Relaxed crystal structures

Rh4H3 (Fd-3m), relaxed in r2SCAN:
{"group": "Fd-3m", "origin": 2, "cell": {"a": 8.01}, "sites": [["H", "8a", 0.125, 0.125, 0.125], ["H", "16d", 0.5, 0.5, 0.5], ["Rh", "32e", 0.2525, 0.2525, 0.2525]]}

Mo4C2H (Fd-3m), relaxed in r2SCAN:
{"group": "Fd-3m", "origin": 2, "cell": {"a": 8.508}, "sites": [["H", "8a", 0.125, 0.125, 0.125], ["C", "16d", 0.5, 0.5, 0.5], ["Mo", "32e", 0.2512, 0.2512, 0.2512]]}

Be4ON2 (Fd-3m), relaxed in r2SCAN:
{"group": "Fd-3m", "origin": 2, "cell": {"a": 7.292}, "sites": [["O", "8a", 0.125, 0.125, 0.125], ["N", "16d", 0.5, 0.5, 0.5], ["Be", "32e", 0.2669, 0.2669, 0.2669]]}

Be4N2S (Fd-3m), relaxed in r2SCAN:
{"group": "Fd-3m", "origin": 2, "cell": {"a": 7.823}, "sites": [["S", "8a", 0.125, 0.125, 0.125], ["N", "16d", 0.5, 0.5, 0.5], ["Be", "32e", 0.277, 0.277, 0.277]]}

Be4PN2 (Fd-3m), relaxed in r2SCAN:
{"group": "Fd-3m", "origin": 2, "cell": {"a": 7.907}, "sites": [["P", "8a", 0.125, 0.125, 0.125], ["N", "16d", 0.5, 0.5, 0.5], ["Be", "32e", 0.2778, 0.2778, 0.2778]]}

Al2WN4 (Fd-3m), relaxed in r2SCAN:
{"group": "Fd-3m", "origin": 2, "cell": {"a": 8.258}, "sites": [["W", "8a", 0.125, 0.125, 0.125], ["Al", "16d", 0.5, 0.5, 0.5], ["N", "32e", 0.256, 0.256, 0.256]]}

Al2ReN4 (Fd-3m), relaxed in r2SCAN:
{"group": "Fd-3m", "origin": 2, "cell": {"a": 8.247}, "sites": [["Re", "8a", 0.125, 0.125, 0.125], ["Al", "16d", 0.5, 0.5, 0.5], ["N", "32e", 0.2559, 0.2559, 0.2559]]}

Tc4H3 (Fd-3m), relaxed in r2SCAN:
{"group": "Fd-3m", "origin": 2, "cell": {"a": 7.998}, "sites": [["H", "8a", 0.125, 0.125, 0.125], ["H", "16d", 0.5, 0.5, 0.5], ["Tc", "32e", 0.2535, 0.2535, 0.2535]]}
